Relaxed crystal structures

BaSrTi2O6 (P4mm), relaxed in r2SCAN:
{"group": "P4mm", "cell": {"a": 5.577, "c": 3.996}, "sites": [["Ba", "1a", 0, 0, 0], ["Sr", "1b", 0.5, 0.5, 0.0094], ["Ti", "2c", 0.5, 0, 0.5141], ["O", "2c", 0.5, 0, -0.0221], ["O", "4d", 0.2536, 0.2536, 0.4836]]}

BaTiO3 (P41), relaxed in r2SCAN:
{"group": "P4_1", "cell": {"a": 4.005, "c": 16.231}, "sites": [["Ba", "4a", 0.0055, -0.0045, 0], ["Ti", "4a", 0.5187, 0.5148, 0.1289], ["O", "4a", 0.4955, 0.4978, -0.0072], ["O", "4a", -0.0112, 0.4914, 0.1208], ["O", "4a", 0.4958, -0.0151, 0.1209]]}

BaTiO3 (P41), no spin, relaxed in r2SCAN:
{"group": "P4_1", "cell": {"a": 4.012, "c": 32.355}, "sites": [["Ba", "4a", 0.0065, -0.0081, 0], ["Ba", "4a", 0.01, 0.0022, 0.125], ["Ti", "4a", 0.521, 0.512, 0.0644], ["Ti", "4a", 0.5235, 0.5171, 0.1894], ["O", "4a", 0.4948, 0.494, -0.0033], ["O", "4a", -0.0125, 0.4877, 0.0606], ["O", "4a", 0.4959, -0.0194, 0.0606], ["O", "4a", 0.4989, 0.4913, 0.1217], ["O", "4a", -0.0081, 0.492, 0.1856], ["O", "4a", 0.4997, -0.0163, 0.1856]]}

BaTiO3 (P63mc), relaxed in r2SCAN:
{"group": "P6_3mc", "cell": {"a": 5.734, "c": 14.014}, "sites": [["Ba", "2a", 0, 0, 0.25], ["Ba", "2b", "1/3", "2/3", 0.0952], ["Ba", "2b", "1/3", "2/3", 0.4025], ["Ti", "2a", 0, 0, 0.0039], ["Ti", "2b", "1/3", "2/3", 0.8493], ["Ti", "2b", "1/3", "2/3", 0.6575], ["O", "6c", 0.5174, -0.5174, 0.2441], ["O", "6c", 0.8362, -0.8362, 0.0751], ["O", "6c", 0.8332, -0.8332, 0.4139]]}

BaTiO3 (P41), relaxed in r2SCAN:
{"group": "P4_1", "cell": {"a": 4.016, "c": 64.583}, "sites": [["Ba", "4a", 0.0069, -0.0154, 0], ["Ba", "4a", 0.0105, -0.0048, 0.0625], ["Ba", "4a", 0.0141, -0.0008, 0.125], ["Ba", "4a", 0.0177, 0.0029, 0.1875], ["Ti", "4a", 0.5217, 0.5054, 0.0322], ["Ti", "4a", 0.5252, 0.5102, 0.0947], ["Ti", "4a", 0.5289, 0.5139, 0.1572], ["Ti", "4a", 0.5315, 0.5179, 0.2196], ["O", "4a", 0.4945, 0.4868, -0.0016], ["O", "4a", 0.4984, 0.4837, 0.0609], ["O", "4a", 0.5022, 0.4872, 0.1234], ["O", "4a", 0.506, 0.4909, 0.1859], ["O", "4a", -0.013, 0.4805, 0.0303], ["O", "4a", -0.009, 0.4848, 0.0929], ["O", "4a", -0.0053, 0.4885, 0.1553], ["O", "4a", -0.0012, 0.4922, 0.2178], ["O", "4a", 0.496, -0.0271, 0.0304], ["O", "4a", 0.4998, -0.024, 0.0929], ["O", "4a", 0.5035, -0.0203, 0.1554], ["O", "4a", 0.5071, -0.0167, 0.2179]]}
